Relaxed structures: I-42d CuGaSe2(101) on I-42m Cu2ZnGeSe4(101)

1 cell of CuGaSe2(101) on 1 of Cu2ZnGeSe4(101), with [010] along [010]; the film is strained by +0.6% and −0.6% in the plane and +0.2% along its normal. The learned potential PET-MAD placed the film on the substrate, for up to three pairs of terminations. DFT then relaxed up to 6 Å on each side of the interface, with the rest of the substrate held and the rest of the film rigid, and the same atoms of each slab alone.

The interface (20 Cu, 10 Ga, 5 Ge, 40 Se and 5 Zn atoms), relaxed in r2SCAN+rVV10:
80
Lattice="5.5615 0 0 2.7807 6.2238 0 0 0 64" pbc="T T F"
Se 6.729 5.478 7.572
Se 4.241 3.115 8.577
Ge 3.187 1.028 8.692
Cu 2.768 4.892 9.295
Se 1.307 0.586 10.024
Zn 5.557 2.623 10.601
Se 7.015 4.463 11.262
Cu 2.766 0.043 11.859
Se 4.156 1.877 12.525
Ge 2.781 3.751 13.123
Se 4.144 5.648 13.7
Cu 5.561 1.26 14.367
Se 1.417 3.072 14.986
Zn 5.561 4.993 15.611
Se 4.198 0.69 16.236
Cu 2.781 2.502 16.855
Se 4.144 4.339 17.522
Ge 5.561 0.012 18.099
Se 1.363 1.909 18.675
Cu 5.561 3.745 19.343
Se 6.979 5.557 19.962
Zn 2.781 1.254 20.586
Se 4.198 3.175 21.211
Cu 2.781 4.987 21.83
Se 1.363 0.6 22.497
Ge 5.561 2.497 23.074
Se 6.925 4.393 23.651
Cu 2.781 0.006 24.318
Se 4.198 1.818 24.937
Zn 2.781 3.739 25.562
Se 4.198 5.66 26.187
Cu 5.552 1.238 26.812
Se 6.929 3.073 27.458
Ge 5.567 4.963 28.035
Se 4.131 0.641 28.63
Cu 2.771 2.485 29.289
Se 4.213 4.274 29.905
Zn 2.832 6.206 30.473
Se 1.379 1.899 31.133
Cu 5.548 3.714 31.794
Se 6.931 5.575 32.406
Ga 2.702 1.247 32.997
Se 4.162 3.09 33.639
Ga 2.787 4.965 34.293
Se 1.389 0.617 34.938
Cu 5.543 2.475 35.498
Se 6.905 4.349 36.139
Cu 2.783 0 36.781
Se 4.16 1.866 37.364
Ga 2.765 3.741 38.008
Se 4.177 5.614 38.633
Ga 5.546 1.263 39.257
Se 6.933 3.146 39.902
Cu 5.547 5.01 40.508
Se 4.129 0.662 41.132
Cu 2.766 2.537 41.756
Se 4.152 4.401 42.362
Ga 5.546 0.06 43.007
Se 1.396 1.933 43.631
Ga 5.546 3.806 44.256
Se 6.933 5.69 44.9
Cu 2.766 1.33 45.506
Se 4.129 3.205 46.13
Cu 2.766 5.08 46.754
Se 1.372 0.72 47.361
Ga 5.546 2.603 48.005
Se 6.958 4.476 48.629
Ga 2.765 0.125 49.254
Se 4.152 2.009 49.898
Cu 2.766 3.873 50.504
Se 4.129 5.748 51.129
Cu 5.555 1.397 51.749
Se 6.938 3.251 52.358
Ga 5.54 5.115 52.996
Se 4.135 0.81 53.588
Ga 2.682 2.649 54.339
Se 4.051 4.631 54.851
Cu 5.868 0.697 55.147
Cu 5.628 3.277 55.741
Se 1.758 1.982 56.432

The strained slab of I-42d CuGaSe2(101) alone (10 Cu, 10 Ga and 20 Se atoms), relaxed in r2SCAN+rVV10:
40
Lattice="5.5615 0 0 2.7807 6.2238 0 0 0 38.4" pbc="T T F"
Se 6.921 5.552 7.197
Se 4.238 3.136 8.209
Ga 3.159 1.052 8.389
Ga 2.774 4.887 8.985
Se 1.286 0.623 9.768
Cu 5.429 2.542 10.202
Se 6.925 4.327 10.902
Cu 5.578 6.212 11.525
Se 4.155 1.874 12.138
Ga 2.762 3.743 12.779
Se 4.174 5.616 13.404
Ga 5.543 1.265 14.028
Se 6.93 3.149 14.673
Cu 5.544 5.013 15.279
Se 4.126 0.664 15.903
Cu 2.763 2.539 16.527
Se 4.149 4.403 17.133
Ga 5.543 0.063 17.778
Se 1.393 1.935 18.402
Ga 5.543 3.808 19.027
Se 6.93 5.692 19.671
Cu 2.763 1.332 20.277
Se 4.126 3.207 20.901
Cu 2.763 5.082 21.526
Se 1.369 0.722 22.132
Ga 5.543 2.606 22.776
Se 6.954 4.479 23.4
Ga 2.762 0.127 24.025
Se 4.149 2.011 24.669
Cu 2.763 3.875 25.275
Se 4.126 5.75 25.9
Cu 5.551 1.399 26.52
Se 6.935 3.253 27.129
Ga 5.537 5.117 27.767
Se 4.132 0.812 28.359
Ga 2.679 2.651 29.11
Se 4.048 4.633 29.622
Cu 5.865 0.699 29.918
Cu 5.625 3.279 30.512
Se 1.754 1.984 31.203

The interface (20 Cu, 10 Ga, 5 Ge, 40 Se and 5 Zn atoms), relaxed in r2SCAN+rVV10:
80
Lattice="5.5615 0 0 2.7807 6.2238 0 0 0 64" pbc="T T F"
Se 4.385 4.56 7.498
Cu 2.961 3.06 8.319
Zn 3.206 5.93 8.969
Se 1.289 1.983 9.382
Cu 5.196 3.893 9.646
Se 6.825 5.602 10.451
Ge 2.793 1.331 11.132
Se 4.142 3.213 11.703
Cu 2.714 5.056 12.274
Se 1.417 0.587 12.959
Zn 5.561 2.508 13.584
Se 6.979 4.429 14.209
Cu 2.781 0.018 14.828
Se 4.144 1.854 15.495
Ge 2.781 3.751 16.072
Se 4.144 5.648 16.648
Cu 5.561 1.26 17.316
Se 1.417 3.072 17.935
Zn 5.561 4.993 18.559
Se 4.198 0.69 19.184
Cu 2.781 2.502 19.803
Se 4.144 4.339 20.47
Ge 5.561 0.012 21.047
Se 1.363 1.909 21.624
Cu 5.561 3.745 22.291
Se 6.979 5.557 22.91
Zn 2.781 1.254 23.535
Se 4.198 3.175 24.16
Cu 2.781 4.987 24.779
Se 1.363 0.6 25.446
Ge 5.561 2.497 26.023
Se 6.922 4.39 26.596
Cu 5.549 6.217 27.276
Se 4.201 1.803 27.878
Zn 2.788 3.718 28.484
Se 4.181 5.632 29.137
Cu 5.538 1.225 29.764
Se 1.382 3.055 30.388
Ge 5.617 4.975 30.955
Se 4.148 0.62 31.584
Cu 2.78 2.449 32.221
Se 4.153 4.317 32.816
Cu 8.289 6.166 33.409
Se 1.359 1.804 34.044
Ga 5.564 3.691 34.706
Se 6.968 5.559 35.322
Ga 2.762 1.202 35.93
Se 4.147 3.086 36.572
Cu 2.772 4.949 37.191
Se 1.349 0.599 37.801
Cu 5.547 2.474 38.425
Se 6.934 4.338 39.032
Ga 5.547 6.222 39.676
Se 4.177 1.871 40.3
Ga 2.766 3.744 40.925
Se 4.153 5.627 41.569
Cu 5.547 1.267 42.175
Se 6.91 3.142 42.8
Cu 5.547 5.017 43.424
Se 4.153 0.657 44.03
Ga 2.766 2.541 44.674
Se 4.177 4.414 45.299
Ga 5.546 0.063 45.923
Se 1.372 1.946 46.567
Cu 5.547 3.81 47.173
Se 6.91 5.685 47.798
Cu 2.766 1.337 48.422
Se 4.153 3.2 49.028
Ga 2.766 5.084 49.672
Se 1.397 0.733 50.297
Ga 5.546 2.606 50.922
Se 6.941 4.474 51.563
Cu 2.804 0.139 52.177
Se 4.15 2.021 52.8
Cu 2.653 3.803 53.498
Se 4.073 5.721 53.931
Ga 5.561 1.458 54.716
Ga 5.942 5.29 55.312
Se 1.462 3.209 55.493
Se 4.144 0.791 56.502

The strained slab of I-42d CuGaSe2(101) alone (10 Cu, 10 Ga and 20 Se atoms), relaxed in r2SCAN+rVV10:
40
Lattice="5.5615 0 0 2.7807 6.2238 0 0 0 38.4" pbc="T T F"
Se 4.53 4.387 7.202
Cu 2.838 3.074 7.842
Cu 3.074 5.671 8.483
Se 1.272 1.727 8.77
Ga 5.447 3.697 9.293
Se 6.912 5.528 10.035
Ga 2.762 1.229 10.636
Se 4.154 3.097 11.279
Cu 2.765 4.952 11.879
Se 1.349 0.599 12.502
Cu 5.547 2.474 13.127
Se 6.934 4.338 13.733
Ga 5.547 6.222 14.377
Se 4.177 1.871 15.001
Ga 2.766 3.744 15.626
Se 4.153 5.627 16.27
Cu 5.547 1.267 16.876
Se 6.91 3.142 17.5
Cu 5.547 5.017 18.125
Se 4.153 0.657 18.731
Ga 2.766 2.541 19.375
Se 4.177 4.414 20
Ga 5.546 0.063 20.624
Se 1.372 1.946 21.268
Cu 5.547 3.81 21.875
Se 6.91 5.685 22.499
Cu 2.766 1.337 23.123
Se 4.153 3.2 23.729
Ga 2.766 5.084 24.373
Se 1.397 0.733 24.998
Ga 5.546 2.606 25.622
Se 6.941 4.474 26.264
Cu 2.804 0.139 26.878
Se 4.15 2.021 27.5
Cu 2.653 3.803 28.199
Se 4.073 5.721 28.632
Ga 5.561 1.458 29.417
Ga 5.942 5.29 30.013
Se 1.462 3.209 30.194
Se 4.144 0.791 31.203

The interface (20 Cu, 10 Ga, 5 Ge, 40 Se and 5 Zn atoms), relaxed in r2SCAN+rVV10:
80
Lattice="5.5615 0 0 2.7807 6.2238 0 0 0 64" pbc="T T F"
Se 4.385 4.56 7.414
Cu 2.961 3.06 8.236
Zn 3.206 5.93 8.886
Se 1.289 1.983 9.299
Cu 5.196 3.893 9.563
Se 6.825 5.602 10.367
Ge 2.793 1.331 11.049
Se 4.142 3.213 11.619
Cu 2.714 5.056 12.19
Se 1.417 0.587 12.875
Zn 5.561 2.508 13.5
Se 6.979 4.429 14.125
Cu 2.781 0.018 14.744
Se 4.144 1.854 15.411
Ge 2.781 3.751 15.988
Se 4.144 5.648 16.565
Cu 5.561 1.26 17.232
Se 1.417 3.072 17.851
Zn 5.561 4.993 18.476
Se 4.198 0.69 19.101
Cu 2.781 2.502 19.72
Se 4.144 4.339 20.387
Ge 5.561 0.012 20.964
Se 1.363 1.909 21.54
Cu 5.561 3.745 22.207
Se 6.979 5.557 22.826
Zn 2.781 1.254 23.451
Se 4.198 3.175 24.076
Cu 2.781 4.987 24.695
Se 1.363 0.6 25.362
Ge 5.561 2.497 25.939
Se 6.922 4.396 26.506
Cu 2.782 0.01 27.185
Se 4.213 1.81 27.81
Zn 2.746 3.705 28.417
Se 4.172 5.65 29.027
Cu 5.583 1.274 29.709
Se 1.444 3.058 30.381
Ge 5.628 4.916 30.776
Se 4.035 0.66 31.438
Se 4.108 4.17 32.576
Ga 8.294 6.144 33.215
Se 1.425 1.739 33.728
Ga 5.61 3.55 34.459
Se 6.951 5.456 35.11
Cu 2.726 1.096 35.615
Se 4.12 2.959 36.28
Cu 2.795 4.835 36.941
Se 1.384 0.483 37.512
Ga 5.544 2.354 38.157
Se 6.956 4.227 38.782
Ga 5.544 6.1 39.406
Se 4.151 1.76 40.05
Cu 2.764 3.623 40.657
Se 4.128 5.498 41.281
Cu 5.545 1.15 41.905
Se 1.37 3.014 42.511
Ga 5.544 4.897 43.156
Se 4.175 0.546 43.78
Ga 2.764 2.419 44.404
Se 4.151 4.303 45.049
Cu 2.764 6.166 45.655
Se 1.347 1.818 46.279
Cu 5.545 3.693 46.903
Se 6.932 5.557 47.509
Ga 2.764 1.216 48.154
Se 4.175 3.089 48.778
Ga 2.764 4.962 49.403
Se 1.37 0.622 50.047
Cu 5.545 2.486 50.653
Se 6.908 4.361 51.277
Cu 2.772 0.01 51.898
Se 4.155 1.864 52.507
Ga 2.758 3.728 53.145
Se 4.133 5.647 53.737
Ga 5.461 1.262 54.488
Se 6.83 3.244 54.999
Cu 5.866 5.533 55.295
Cu 2.846 1.89 55.89
Se 4.537 0.595 56.581
